Relaxed surfaces of KSr7Ir4Ta4O24 (P-4)

Miller indices refer to the conventional cell with roughly a = 7.9 Å, c = 8.0 Å. A slab's termination, or an adsorbate's site, needn't be the most stable one. Unless it was free, the lattice is the bulk crystal's, which may come from another functional.

A (100) slab (8 Ir, 2 K, 48 O, 14 Sr and 8 Ta atoms, net moment 1.2 μB), relaxed in r2SCAN with the first 36 atoms held:
80
Lattice="7.9434 0 0 0 7.9839 0 0 0 29.7286" pbc="T T F"
O 2.029 3.969 11.936
O 5.904 4.015 11.946
O 1.994 0.027 11.988
Ta 1.976 1.984 12.002
Ir 5.955 1.998 11.987
Ir 1.988 5.986 11.987
Ta 5.97 6 11.999
O 5.956 7.957 11.981
O 3.949 1.965 12.227
O 7.914 5.891 12.174
O 1.801 2.093 13.946
O 5.696 5.933 13.945
K 0 0 13.975
O 6.143 2.093 14.005
Sr 0 3.992 13.975
Sr 3.972 3.952 13.975
O 2.247 5.933 14.005
Sr 3.972 7.961 13.975
O 3.994 1.965 15.723
O 0.03 5.891 15.776
Ta 5.967 1.984 15.949
O 5.949 0.027 15.962
Ir 1.988 1.998 15.964
O 2.039 4.015 16.004
O 5.914 3.969 16.015
Ta 1.973 6 15.952
Ir 5.955 5.986 15.963
O 1.987 7.957 15.97
O 7.913 2.05 16.222
O 3.945 6.023 16.208
Sr 0 0.023 17.947
Sr 3.972 0 17.947
O 5.711 1.961 17.92
Sr 0 4.032 17.947
Sr 3.972 3.992 17.947
O 1.748 6.019 17.925
O 3.993 2.006 7.869
O 0.02 5.991 7.867
O 5.945 0.045 8.04
Ir 5.942 5.993 8.042
Ir 1.972 2.005 8.053
Ta 5.893 1.996 8.14
O 1.97 4.042 8.091
O 5.943 3.954 8.088
Ta 1.921 6.001 8.142
O 1.97 7.952 8.051
O 7.88 2.004 8.203
O 3.905 5.992 8.195
Sr 7.926 0.032 9.916
Sr 3.956 4.006 9.921
Sr 7.926 4.004 9.912
Sr 3.96 7.966 9.909
O 2.29 1.971 9.984
O 5.699 1.96 9.991
O 1.723 6.027 9.993
O 6.239 6.015 9.976
O 0.04 2.047 11.677
O 4.008 6.024 11.691
O 2.159 1.907 17.977
O 6.181 6.035 17.974
O 3.991 6.139 19.718
O 0.013 2.186 19.789
O 2.165 3.948 19.825
O 5.775 4.011 19.857
O 1.839 0.004 20.029
Ta 1.964 1.955 19.995
Ir 5.929 1.996 19.981
Ir 1.98 5.957 19.975
Ta 5.985 5.996 19.993
O 6.06 7.955 19.999
O 3.93 1.797 20.117
O 7.913 5.762 20.146
Sr 3.957 3.938 21.743
Sr 3.902 7.79 21.722
Sr 7.9 3.848 21.766
O 1.881 2.18 21.914
O 5.68 5.89 21.898
O 5.99 2.185 21.978
O 2.246 5.852 21.963
K 7.906 7.979 22.041

A (001) slab (8 Ir, 2 K, 48 O, 14 Sr and 8 Ta atoms, net moment 1.3 μB), relaxed in r2SCAN with the first 40 atoms held:
80
Lattice="7.9434 0 0 0 7.9434 0 0 0 29.5935" pbc="T T F"
Sr 0 0 11.799
Sr 3.972 0 11.839
O 2.029 2.039 11.822
O 5.904 2.029 11.775
Sr 0 3.972 11.759
Sr 3.972 3.972 11.799
O 2.039 5.914 11.775
O 5.914 5.904 11.822
O 1.801 0.03 13.698
O 0.03 2.247 13.74
O 7.913 5.696 13.74
O 6.143 7.914 13.698
O 3.949 1.748 13.825
Ta 1.976 1.973 13.807
Ir 5.955 1.988 13.793
O 2.233 3.945 13.83
O 5.711 3.999 13.83
Ir 1.988 5.955 13.793
Ta 5.967 5.97 13.807
O 3.994 6.195 13.825
K 0 0 15.791
Sr 3.972 0 15.813
O 1.994 1.987 15.764
O 5.956 1.994 15.817
Sr 0 3.972 15.768
Sr 3.972 3.972 15.791
O 1.987 5.949 15.817
O 5.949 5.956 15.764
O 5.696 0.03 17.841
Ir 1.988 1.988 17.788
Ta 5.97 1.976 17.774
O 3.999 2.233 17.751
O 6.195 3.949 17.756
O 1.748 3.994 17.756
O 3.945 5.711 17.751
Ta 1.973 5.967 17.774
Ir 5.955 5.955 17.788
O 2.247 7.913 17.841
O 7.914 1.801 17.883
O 0.03 6.143 17.883
K 0 0 7.699
O 2.096 2.09 7.752
O 5.859 2.057 7.816
O 2.085 5.887 7.816
O 5.847 5.854 7.752
Sr 3.972 0 7.971
Sr 0 3.972 7.984
Sr 3.972 3.972 7.959
Ta 5.968 1.968 9.746
Ta 1.975 5.976 9.746
O 5.689 0.024 9.806
O 7.917 1.804 9.795
Ir 1.998 1.998 9.756
O 3.995 2.232 9.817
O 6.197 3.946 9.796
O 1.747 3.998 9.796
O 3.949 5.711 9.817
Ir 5.946 5.945 9.756
O 0.027 6.139 9.795
O 2.254 7.919 9.806
O 2.04 2.028 19.794
O 5.876 2.042 19.808
Sr 0 3.972 19.842
O 2.067 5.902 19.808
O 5.904 5.916 19.794
Sr 0 0 19.879
Sr 3.972 0 19.899
Sr 3.972 3.972 19.86
O 1.966 0.042 21.713
O 0.038 1.996 21.701
Ta 1.993 1.999 21.651
Ta 5.951 5.944 21.651
O 7.906 5.947 21.701
O 5.977 7.902 21.713
O 3.93 1.969 21.788
Ir 5.958 1.985 21.757
O 1.992 3.935 21.774
O 5.951 4.008 21.774
Ir 1.986 5.959 21.757
O 4.013 5.974 21.788

A (110) slab (8 Ir, 2 K, 48 O, 14 Sr and 8 Ta atoms, net moment 7.9 μB), relaxed in r2SCAN with the first 32 atoms held:
80
Lattice="7.9839 0 0 0 11.2336 0 0 0 26.5314" pbc="T T F"
K 0 0 11.84
Sr 3.992 0 11.84
O 0.027 2.815 11.835
Ta 1.984 2.793 11.838
Ir 5.986 2.812 11.84
O 3.969 2.877 11.848
Sr 0 5.617 11.84
Sr 3.992 5.617 11.84
O 0.027 8.418 11.845
Ta 1.984 8.441 11.842
O 3.969 8.357 11.833
Ir 5.986 8.422 11.841
O 5.891 1.252 13.135
O 1.961 4.368 13.051
O 6.023 6.827 13.089
O 2.093 9.939 13.093
O 2.05 1.61 13.408
O 6.019 4.06 13.428
O 1.965 7.205 13.397
O 5.933 9.666 13.45
Ta 6 0.002 14.633
Sr 0.023 2.808 14.649
Sr 4.032 2.808 14.649
Ir 1.998 5.616 14.645
O 4.015 5.624 14.58
O 7.957 5.612 14.642
Sr 3.952 8.425 14.649
Sr 7.961 8.425 14.649
Ir 1.998 0 14.652
O 7.957 0.005 14.656
Ta 6 5.615 14.664
O 4.015 11.226 14.717
O 1.947 1.503 7.833
O 2.004 7.141 7.866
O 5.974 3.814 8.092
O 5.983 9.42 8.079
Ir 1.99 5.603 8.889
O 7.925 5.623 8.939
Ir 1.971 11.202 8.867
O 4.025 11.217 8.919
O 7.905 11.217 8.924
Sr 0.044 2.622 9.038
Sr 3.873 2.641 9.002
O 4.045 5.622 8.986
Sr 0.079 8.318 9.009
Sr 3.929 8.298 9.013
Ta 5.99 5.356 9.105
Ta 5.972 10.966 9.113
O 5.926 1.555 10.116
O 6.006 7.167 10.149
O 1.969 3.994 10.172
O 2.026 9.582 10.182
O 2.124 1.267 10.68
O 6.015 4.482 10.736
O 1.981 6.812 10.745
O 5.904 10.068 10.715
O 5.915 7.243 15.739
O 6.042 1.691 15.751
O 2.023 3.945 15.762
O 1.954 9.566 15.75
O 5.901 4.401 16.225
O 1.927 1.205 16.34
O 2.064 6.894 16.317
O 6.012 10.091 16.307
O 3.951 2.597 17.382
Ta 2.009 3.02 17.372
Sr 4.079 5.745 17.442
Ta 1.965 8.65 17.36
Sr 4.029 0.065 17.523
Ir 5.99 2.686 17.504
O 0.024 8.495 17.491
O 3.933 8.485 17.468
Sr 7.943 0.1 17.551
O 0.077 2.752 17.556
Ir 5.98 8.472 17.577
K 7.915 5.648 17.751
O 1.997 10.17 18.438
O 2.231 4.447 18.488
O 5.995 1.212 18.651
O 5.871 7.042 18.683

A (111) slab (12 Ir, 3 K, 72 O, 21 Sr and 12 Ta atoms, net moment 2.3 μB), relaxed in r2SCAN with the first 44 atoms held:
120
Lattice="11.2336 0 0 5.6168 9.7617 0 0 0 29.3422" pbc="T T F"
Ir 5.616 3.314 12.379
Ir 11.234 3.318 12.373
Ir 8.429 8.194 12.375
Ir 14.039 8.194 12.374
O 1.61 2.645 13.421
O 7.205 2.569 13.381
O 4.364 7.371 13.378
O 10.023 7.505 13.417
O 2.815 0.085 13.543
Sr 5.617 0.066 13.524
O 8.418 0.091 13.535
K 11.234 0.066 13.524
Sr 8.425 4.914 13.501
O 11.226 5.005 13.481
Sr 14.042 4.98 13.547
O 5.624 4.926 13.593
O 4.368 2.366 13.662
O 9.939 2.498 13.704
O 7.184 7.224 13.661
O 12.79 7.307 13.692
Ta 2.793 1.687 14.667
Ta 8.441 1.69 14.663
Ta 5.615 6.598 14.667
Ta 11.236 6.581 14.692
O 6.866 0.973 15.642
O 9.666 5.845 15.621
O 4.06 5.902 15.688
O 1.294 1.057 15.752
O 2.877 3.316 15.801
Sr 5.617 3.331 15.82
O 8.357 3.308 15.813
Sr 11.234 3.331 15.82
O 5.612 8.186 15.811
Sr 8.425 8.193 15.808
O 11.239 8.194 15.799
Sr 14.042 8.23 15.833
O 4.029 0.778 15.927
O 12.486 5.629 15.855
O 9.624 0.841 15.985
O 6.827 5.711 15.968
Ir 5.617 0.086 16.967
Ir 11.233 0.082 16.973
Ir 8.422 4.962 16.968
Ir 14.045 4.962 16.968
K 5.926 3.803 8.001
O 2.487 3.713 8.427
O 10.689 8.54 8.442
O 4.712 1.335 8.61
Ir 2.994 1.951 8.584
O 13.003 6.24 8.623
Ir 11.256 6.794 8.556
Sr 14.535 8.249 8.631
O 9.976 5.505 8.77
O 1.625 0.758 8.88
O 10.094 0.93 8.867
O 7.266 5.879 8.911
Sr 10.973 3.169 8.989
Sr 8.171 8.085 9.021
O 5.707 8.245 9.017
O 8.436 3.281 9.08
O 7.289 0.246 9.199
O 4.31 5.708 9.19
Ta 5.677 0.086 10.045
Ta 8.308 4.858 10.036
Ta 11.189 0.038 10.075
Ta 2.884 4.985 10.074
O 12.43 4.17 10.937
Sr 8.41 1.646 11.01
O 9.633 9.132 11.003
O 15.29 9.063 11.038
Sr 5.667 6.59 11.076
O 5.69 1.62 11.219
O 11.289 1.702 11.208
O 6.892 4.321 11.215
O 8.553 6.574 11.217
O 9.709 4.054 11.345
O 13.936 6.472 11.305
O 6.946 8.922 11.295
O 3.943 3.987 11.364
Sr 2.782 1.63 11.462
Sr 11.222 6.503 11.453
O 12.29 8.817 11.459
Sr 8.404 1.799 17.895
O 4.544 4.365 17.948
Sr 5.618 6.673 17.901
O 7.156 9.075 17.943
O 9.916 4.106 17.956
O 12.95 9.225 17.971
O 5.582 1.805 18.098
O 8.365 6.592 18.134
O 11.164 1.667 18.17
O 12.793 3.975 18.22
K 11.237 6.604 18.18
O 14.045 6.638 18.167
Sr 2.804 1.706 18.259
O 9.969 8.985 18.272
O 7.221 4.077 18.386
O 15.652 8.918 18.364
Ta 5.56 3.331 19.3
Ta 11.271 3.377 19.272
Ta 13.964 8.197 19.291
Ta 8.489 8.26 19.259
O 2.751 0.114 20.249
O 3.972 3.003 20.16
O 11.191 4.943 20.29
Sr 8.738 5.155 20.326
O 12.481 7.868 20.301
Sr 0.268 0.239 20.365
O 6.779 7.603 20.408
O 12.365 2.481 20.484
O 9.603 2.748 20.528
Sr 13.613 4.827 20.603
O 9.51 7.419 20.563
O 6.529 1.972 20.731
Ir 8.312 1.475 20.782
Ir 5.526 6.322 20.794
O 15.013 6.896 20.813
Sr 10.817 9.563 20.756
O 6.133 4.587 20.935
O 14.558 9.517 20.902
